Relaxed structures: HfS2 on HfNI

In the stack, the two sheets are strained by up to about 3% to share a cell.

The stack (Hf21I14N14S14), relaxed in r2SCAN+rVV10:
63
Lattice="9.678 0 0 4.839 8.3814 0 0 0 27.3578" pbc="T T F"
I 2.074 0.399 6.988
I 8.296 1.597 6.988
I 4.839 2.794 6.988
I 11.061 3.991 6.988
I 7.604 5.188 6.988
I 4.148 6.386 6.988
I 10.369 7.583 6.988
Hf 0 0 9.185
Hf 6.222 1.197 9.185
Hf 2.765 2.395 9.185
Hf 8.987 3.592 9.185
Hf 5.53 4.789 9.185
Hf 11.752 5.987 9.185
Hf 8.296 7.184 9.185
N 4.148 0.798 9.591
N 10.37 1.995 9.591
N 6.913 3.193 9.591
N 3.456 4.391 9.591
N 9.678 5.588 9.59
N 6.221 6.785 9.591
N 12.444 7.983 9.591
N -0.001 0 11.328
N 6.22 1.198 11.328
N 2.767 2.396 11.328
N 8.987 3.592 11.328
N 5.531 4.788 11.328
N 11.751 5.987 11.328
N 8.296 7.184 11.328
Hf 4.148 0.798 11.733
Hf 10.37 1.996 11.733
Hf 6.913 3.193 11.733
Hf 3.457 4.39 11.733
Hf 9.678 5.588 11.734
Hf 6.221 6.785 11.732
Hf 12.443 7.983 11.733
I 2.071 0.404 13.926
I 8.291 1.593 13.933
I 4.841 2.794 13.939
I 11.059 3.991 13.938
I 7.608 5.191 13.933
I 4.151 6.382 13.925
I 10.369 7.583 13.938
S 5.842 0.968 17.492
S 9.3 2.166 17.498
S 3.074 3.363 17.494
S 6.53 4.56 17.497
S 9.986 5.756 17.493
S 13.443 6.959 17.504
S 7.225 8.148 17.505
Hf 0.31 0.17 18.921
Hf 3.767 1.368 18.919
Hf 7.223 2.564 18.919
Hf 10.679 3.762 18.921
Hf 4.458 4.959 18.92
Hf 7.915 6.156 18.921
Hf 11.37 7.354 18.92
S 7.914 0.57 20.343
S 1.694 1.766 20.343
S 5.149 2.964 20.343
S 8.605 4.161 20.345
S 12.063 5.358 20.344
S 5.839 6.556 20.344
S 9.298 7.755 20.344
